Relaxed structures: amorphous Si75Zr17B8 oxide

A learned potential made each cell by melting and quenching, and DFT then relaxed it at 0 K.

A cell of the glass, with its volume free (B4O66Si25Zr5), relaxed in r2SCAN+rVV10:
100
Lattice="11.3105 0 0 0 11.3105 0 0 0 11.3105" pbc="T T T"
O 7.831 9.402 0.073
O 10.465 2.827 0.177
B 0.527 3.009 0.18
O 3.177 10.685 0.267
O 8.464 4.629 0.43
O 1.381 2.025 0.596
Si 6.859 4.656 0.703
B 3.233 6.581 0.752
Si 0.53 7.279 0.916
O 9.868 10.89 0.877
O 2.133 7.361 0.977
O 6.414 3.133 1.152
O 5.764 8.306 1.291
O 11.155 8.681 1.266
Si 6.896 9.473 1.41
Zr 2.339 0.607 1.52
O 6.308 10.978 1.648
O 4.088 6.378 1.8
O 6.641 5.762 1.869
O 11.241 6.177 1.936
Si 10.81 10.108 1.941
Si 5.561 6.943 2.152
O 0.866 10.891 2.207
Zr 6.289 1.581 2.336
O 4.103 1.518 2.523
O 7.819 8.91 2.62
O 8.236 1.256 2.797
O 10.054 9.921 3.369
Si 11.09 6.55 3.496
O 1.942 1.65 3.634
Si 9.178 2.052 3.75
O 5.572 7.267 3.737
O 10.737 1.74 3.779
O 9.722 7.368 3.786
Si 8.945 8.784 3.75
O 8.853 3.643 3.928
O 1.14 7.284 3.949
O 3.227 9.647 3.927
Si 3.539 1.785 4.033
O 6.011 2.629 4.14
O 10.981 5.13 4.231
Si 0.738 1.878 4.732
B 4.982 6.516 4.723
O 5.787 10.011 4.738
O 5.275 5.174 4.762
O 3.472 3.15 4.905
O 4.061 0.635 5.021
Si 4.222 10.32 5.018
Zr 2.301 8.309 5.159
O 8.2 8.949 5.174
Si 5.834 3.778 5.279
O 8.676 1.875 5.44
O 0.798 3.285 5.529
Si 8.643 3.629 5.55
O 4.104 7.091 5.582
Si 11.268 4.659 5.724
O 0.704 9.39 5.678
O 0.889 0.714 5.806
Si 6.875 9.559 5.868
O 7.243 4.128 6.042
O 9.866 10.997 6.036
B 3.697 2.948 6.27
O 9.852 4.19 6.413
O 3.697 9.667 6.403
Si 0.129 10.705 6.351
Si 8.646 0.565 6.54
O 0.504 5.942 6.512
O 7.305 11.024 6.495
O 5.022 3.215 6.625
O 6.232 8.616 6.992
O 2.925 2.42 7.198
O 2.358 7.592 7.266
Zr 4.426 8.045 7.721
Si 1.043 6.826 7.779
O 8.741 1.378 7.9
O 0.205 10.639 7.952
O 0.045 7.984 8.329
O 4.766 6.276 8.635
Zr 4.3 2.052 8.682
O 6.237 1.528 8.911
O 1.297 5.65 8.858
Si 0.127 9.455 9.052
Si 7.811 1.506 9.244
O 3.295 0.47 9.302
O 3.977 9.195 9.31
O 4.135 3.77 9.59
O 10.209 4.691 9.689
O 8.273 2.899 9.893
Si 4.599 5.304 9.918
O 10.056 9.644 9.879
O 1.47 9.702 9.925
Si 3.01 10.31 9.983
Si 0.341 5.315 10.108
O 8.278 0.318 10.213
Si 9.349 3.758 10.709
O 6.011 5.151 10.728
O 0.058 6.747 10.791
O 3.458 6.014 10.852
Si 9.026 10.377 10.892
O 1.066 4.2 11.05

A cell of the glass, with its volume free (B4O66Si25Zr5), relaxed in r2SCAN+rVV10:
100
Lattice="11.1025 0 0 0 11.1025 0 0 0 11.1025" pbc="T T T"
O 6.607 7.358 0.041
O 7.575 1.225 0.058
O 8.983 6.543 0.161
O 4.805 2.465 0.541
Si 9.896 5.263 0.526
Si 9.931 9.757 0.527
Si 5.382 8.116 0.764
O 3.071 4.442 0.87
O 0.201 5.852 1.043
O 10.789 8.486 0.999
O 2.142 7.52 1.059
O 5.934 9.583 1.159
O 1.843 10.837 1.157
Zr 7.202 11.045 1.531
O 9.283 4.317 1.647
Si 0.623 7.296 1.556
O 9.385 10.701 1.736
O 4.834 7.231 2
Si 5.313 2.528 2.095
O 6.623 3.456 2.239
O 5.639 0.972 2.548
Si 2.968 4.26 2.48
Si 1.832 10.887 2.776
O 4.04 3.116 2.914
O 1.483 3.797 2.944
B 3.979 6.88 3.011
Zr 8.408 3.381 3.117
O 3.381 5.665 3.132
O 0.44 7.36 3.158
O 8.046 1.374 3.273
O 0.504 10.015 3.288
O 1.645 1.252 3.403
O 3.174 10.225 3.361
O 7.555 10.165 3.43
O 10.377 2.271 3.627
Zr 9.598 0.156 3.904
Si 0.864 2.614 3.885
O 6.886 6.797 4.026
O 3.688 7.736 4.036
Si 0.021 8.617 4.07
O 9.539 8.917 4.283
Si 3.879 9.269 4.475
Zr 6.361 0.561 4.635
O 5.453 9.628 4.558
O 8.219 4.59 4.683
Zr 7.402 8.589 4.67
O 6.033 2.524 4.814
Si 7.109 5.649 5.155
O 1.094 3.101 5.427
O 10.883 0.154 5.472
O 0.746 8.359 5.452
O 8.258 0.245 5.633
O 3.61 3.464 5.614
O 5.733 4.972 5.639
Si 5.203 3.46 5.84
O 3.119 9.469 5.892
O 5.529 0.451 6.442
O 7.591 6.613 6.418
Si 2.267 3.409 6.522
O 7.46 9.301 6.506
Si 1.803 8.823 6.577
B 8.37 10.303 6.596
Si 10.887 10.907 7.048
O 5.466 2.92 7.364
O 2.264 4.807 7.391
O 2.207 7.485 7.359
O 9.459 10.181 7.389
O 2.349 2.116 7.494
O 1.032 9.942 7.455
Si 5.562 1.327 7.781
O 10.97 1.08 7.99
O 8.966 5.137 7.993
Si 7.774 6.209 7.995
O 10.874 3.373 8.086
Si 1.844 6.158 8.2
O 0.248 6.003 8.435
B 10.327 2.162 8.454
O 6.942 1.119 8.595
O 6.465 5.479 8.578
Si 10.349 4.769 8.706
O 4.336 0.977 8.777
Si 2.878 1.657 8.946
O 8.115 7.483 8.939
O 9.245 2.072 9.272
B 6.18 4.486 9.482
Si 7.706 1.993 9.738
O 2.481 6.502 9.669
O 1.96 0.621 9.753
O 2.941 3.005 9.827
O 7.07 3.487 9.788
O 4.98 4.617 10.117
O 1.882 9.12 10.147
O 10.18 4.466 10.274
Si 8.064 7.645 10.552
Si 2.682 7.796 10.637
O 10.873 10.608 10.636
Si 1.401 10.57 10.695
O 4.222 8.209 10.751
Si 3.96 3.639 10.889
O 8.559 9.169 10.949
